Relaxed surfaces of ReWAl2Ge2 (P4mm)

Miller indices refer to the conventional cell with roughly a = 3.2 Å, c = 8.2 Å. A slab's termination, or an adsorbate's site, needn't be the most stable one. Unless it was free, the lattice is the bulk crystal's, which may come from another functional.

A (001) slab (4 Al, 4 Ge, 2 Re and 2 W atoms), relaxed in RPBE with the first 6 atoms held:
12
Lattice="3.2876 0 0 0 3.2876 0 0 0 30.1172" pbc="T T F"
Al 1.644 1.644 6.218
Re 0 0 7.524
Ge 1.644 1.644 8.868
Al 0 0 10.27
W 1.644 1.644 11.741
Ge 0 0 13.085
Al 1.644 1.644 14.529
Re 0 0 15.938
Ge 1.644 1.644 17.24
Al 0 0 18.649
W 1.644 1.644 20.088
Ge 0 0 21.348

A (001) slab (4 Al, 4 Ge, 2 Re and 2 W atoms), relaxed in RPBE with the first 6 atoms held:
12
Lattice="3.2876 0 0 0 3.2876 0 0 0 30.1172" pbc="T T F"
Ge 0 0 6.267
W 1.644 1.644 7.528
Al 0 0 8.966
Ge 1.644 1.644 10.37
Re 0 0 11.679
Al 1.644 1.644 13.085
Ge 0 0 14.529
W 1.644 1.644 15.88
Al 0 0 17.297
Ge 1.644 1.644 18.714
Re 0 0 20.062
Al 1.644 1.644 21.361

A (001) slab with Cl added as an adsorbate (16 Al, 1 Cl, 16 Ge, 8 Re and 8 W atoms), relaxed in RPBE with the first 24 atoms held:
49
Lattice="6.5752 0 0 0 6.5752 0 0 0 30.1172" pbc="T T F"
Ge 0 0 6.267
Ge 3.288 0 6.267
Ge 0 3.288 6.267
Ge 3.288 3.288 6.267
W 1.644 1.644 7.528
W 4.931 1.644 7.528
W 1.644 4.931 7.528
W 4.931 4.931 7.528
Al 0 0 8.966
Al 3.288 0 8.966
Al 0 3.288 8.966
Al 3.288 3.288 8.966
Ge 1.644 1.644 10.37
Ge 4.931 1.644 10.37
Ge 1.644 4.931 10.37
Ge 4.931 4.931 10.37
Re 0 0 11.679
Re 3.288 0 11.679
Re 0 3.288 11.679
Re 3.288 3.288 11.679
Al 1.644 1.644 13.085
Al 4.931 1.644 13.085
Al 1.644 4.931 13.085
Al 4.931 4.931 13.085
Ge 3.288 3.288 14.53
Ge 6.575 3.288 14.53
Ge 3.288 6.575 14.53
Ge 6.575 6.575 14.53
W 1.644 1.644 15.875
W 4.931 1.644 15.882
W 1.644 4.931 15.882
W 4.931 4.931 15.886
Al 0.008 0.008 17.301
Al 3.28 0.008 17.301
Al 0.008 3.28 17.301
Al 3.28 3.28 17.301
Ge 4.931 1.644 18.709
Ge 1.644 4.931 18.709
Ge 4.931 4.931 18.709
Ge 1.644 1.644 18.762
Re 0.001 0.001 20.054
Re 3.286 0.001 20.054
Re 0.001 3.286 20.054
Re 3.286 3.286 20.054
Al 4.931 1.644 21.342
Al 1.644 4.931 21.342
Al 4.931 4.931 21.346
Al 1.644 1.644 21.561
Cl 1.644 1.644 23.748

A (001) slab with Cl added as an adsorbate (16 Al, 1 Cl, 16 Ge, 8 Re and 8 W atoms), relaxed in RPBE with the first 24 atoms held:
49
Lattice="6.5752 0 0 0 6.5752 0 0 0 30.1172" pbc="T T F"
Ge 0 0 6.267
Ge 3.288 0 6.267
Ge 0 3.288 6.267
Ge 3.288 3.288 6.267
W 1.644 1.644 7.528
W 4.931 1.644 7.528
W 1.644 4.931 7.528
W 4.931 4.931 7.528
Al 0 0 8.966
Al 3.288 0 8.966
Al 0 3.288 8.966
Al 3.288 3.288 8.966
Ge 1.644 1.644 10.37
Ge 4.931 1.644 10.37
Ge 1.644 4.931 10.37
Ge 4.931 4.931 10.37
Re 0 0 11.679
Re 3.288 0 11.679
Re 0 3.288 11.679
Re 3.288 3.288 11.679
Al 1.644 1.644 13.085
Al 4.931 1.644 13.085
Al 1.644 4.931 13.085
Al 4.931 4.931 13.085
Ge 3.287 0.001 14.529
Ge 0 3.29 14.532
Ge 3.287 3.286 14.529
Ge 0 6.573 14.532
W 1.647 1.644 15.878
W 4.927 1.644 15.878
W 1.653 4.931 15.885
W 4.922 4.931 15.885
Al 0 0.003 17.293
Al 3.287 0.017 17.305
Al 0 3.284 17.293
Al 3.287 3.27 17.305
Ge 1.64 1.644 18.737
Ge 4.934 1.644 18.734
Ge 1.678 4.931 18.708
Ge 4.897 4.931 18.708
Re 6.574 3.313 19.998
Re 6.574 6.55 19.998
Re 3.287 0.039 20.116
Re 3.287 3.249 20.116
Al 1.658 4.931 21.34
Al 4.917 4.931 21.341
Al 1.505 1.644 21.47
Al 5.07 1.644 21.458
Cl 0.057 1.644 23.458

A (001) slab with OH added as an adsorbate (16 Al, 16 Ge, 1 H, 1 O, 8 Re and 8 W atoms), relaxed in RPBE with the first 24 atoms held:
50
Lattice="6.5752 0 0 0 6.5752 0 0 0 30.1172" pbc="T T F"
Ge 0 0 6.267
Ge 3.288 0 6.267
Ge 0 3.288 6.267
Ge 3.288 3.288 6.267
W 1.644 1.644 7.528
W 4.931 1.644 7.528
W 1.644 4.931 7.528
W 4.931 4.931 7.528
Al 0 0 8.966
Al 3.288 0 8.966
Al 0 3.288 8.966
Al 3.288 3.288 8.966
Ge 1.644 1.644 10.37
Ge 4.931 1.644 10.37
Ge 1.644 4.931 10.37
Ge 4.931 4.931 10.37
Re 0 0 11.679
Re 3.288 0 11.679
Re 0 3.288 11.679
Re 3.288 3.288 11.679
Al 1.644 1.644 13.085
Al 4.931 1.644 13.085
Al 1.644 4.931 13.085
Al 4.931 4.931 13.085
Ge 3.289 3.289 14.53
Ge 6.574 3.288 14.531
Ge 3.288 6.574 14.53
Ge 6.575 6.575 14.53
W 1.645 1.644 15.874
W 4.931 1.643 15.882
W 1.644 4.932 15.882
W 4.931 4.932 15.887
Al 0.009 0.009 17.304
Al 3.278 0.009 17.304
Al 0.009 3.279 17.302
Al 3.28 3.279 17.304
Ge 4.931 1.642 18.71
Ge 1.646 4.932 18.71
Ge 4.929 4.934 18.711
Ge 1.645 1.643 18.773
Re 3.29 3.287 20.048
Re 0.001 6.574 20.047
Re 3.283 0.005 20.073
Re 0.002 3.286 20.055
Al 4.94 1.647 21.34
Al 1.642 4.924 21.339
Al 4.934 4.93 21.345
Al 1.628 1.661 21.59
O 1.51 1.777 23.344
H 2.051 1.196 23.895

A (001) slab with OH added as an adsorbate (16 Al, 16 Ge, 1 H, 1 O, 8 Re and 8 W atoms), relaxed in RPBE with the first 24 atoms held:
50
Lattice="6.5752 0 0 0 6.5752 0 0 0 30.1172" pbc="T T F"
Ge 0 0 6.267
Ge 3.288 0 6.267
Ge 0 3.288 6.267
Ge 3.288 3.288 6.267
W 1.644 1.644 7.528
W 4.931 1.644 7.528
W 1.644 4.931 7.528
W 4.931 4.931 7.528
Al 0 0 8.966
Al 3.288 0 8.966
Al 0 3.288 8.966
Al 3.288 3.288 8.966
Ge 1.644 1.644 10.37
Ge 4.931 1.644 10.37
Ge 1.644 4.931 10.37
Ge 4.931 4.931 10.37
Re 0 0 11.679
Re 3.288 0 11.679
Re 0 3.288 11.679
Re 3.288 3.288 11.679
Al 1.644 1.644 13.085
Al 4.931 1.644 13.085
Al 1.644 4.931 13.085
Al 4.931 4.931 13.085
Ge 0.003 0 14.532
Ge 3.284 0 14.532
Ge 3.289 3.288 14.527
Ge 6.574 3.288 14.527
W 4.932 1.649 15.876
W 1.643 1.657 15.886
W 1.643 4.918 15.886
W 4.932 4.927 15.876
Al 3.291 0 17.291
Al 6.572 0 17.294
Al 3.309 3.288 17.309
Al 6.553 3.288 17.309
Ge 4.932 1.641 18.748
Ge 1.643 1.689 18.713
Ge 1.643 4.886 18.713
Ge 4.932 4.934 18.748
Re 0.036 0 19.977
Re 3.248 0 19.98
Re 3.338 3.288 20.129
Re 6.522 3.288 20.148
Al 1.652 1.66 21.342
Al 1.652 4.915 21.342
Al 4.912 1.429 21.489
Al 4.912 5.147 21.489
O 4.922 0 22.907
H 5.691 0 23.506
